Relaxed crystal structures

LuCrO4 (I41/a), relaxed in r2SCAN:
{"group": "I4_1/a", "origin": 2, "cell": {"a": 4.939, "c": 11.048}, "sites": [["Lu", "4a", 0, 0.25, 0.125], ["Cr", "4b", 0, 0.25, 0.625], ["O", "16f", 0.1483, -0.0093, 0.7032]]}

LuCrO4 (I41/a), relaxed in PBEsol:
{"group": "I4_1/a", "origin": 2, "cell": {"a": 4.925, "c": 10.961}, "sites": [["Lu", "4a", 0, 0.25, 0.125], ["Cr", "4b", 0, 0.25, 0.625], ["O", "16f", 0.1482, -0.0093, 0.7042]]}

RbCrO2 (I-42d), relaxed in r2SCAN:
{"group": "I-42d", "cell": {"a": 5.998, "c": 7.277}, "sites": [["Cr", "4a", 0, 0, 0], ["Rb", "4b", 0, 0, 0.5], ["O", "8d", 0.1083, 0.25, 0.125]]}

Li2CrO4 (Fd-3m), relaxed in PBEsol:
{"group": "Fd-3m", "origin": 2, "cell": {"a": 8.147}, "sites": [["Li", "16d", 0.5, 0.5, 0.5], ["Cr", "8a", 0.125, 0.125, 0.125], ["O", "32e", 0.242, 0.242, 0.242]]}

Li2CrO4 (I-42d), relaxed in PBEsol:
{"group": "I-42d", "cell": {"a": 7.023, "c": 6.566}, "sites": [["Cr", "4b", 0, 0, 0.5], ["Li", "8d", 0.1469, 0.25, 0.125], ["O", "16e", 0.3091, 0.479, 0.1435]]}
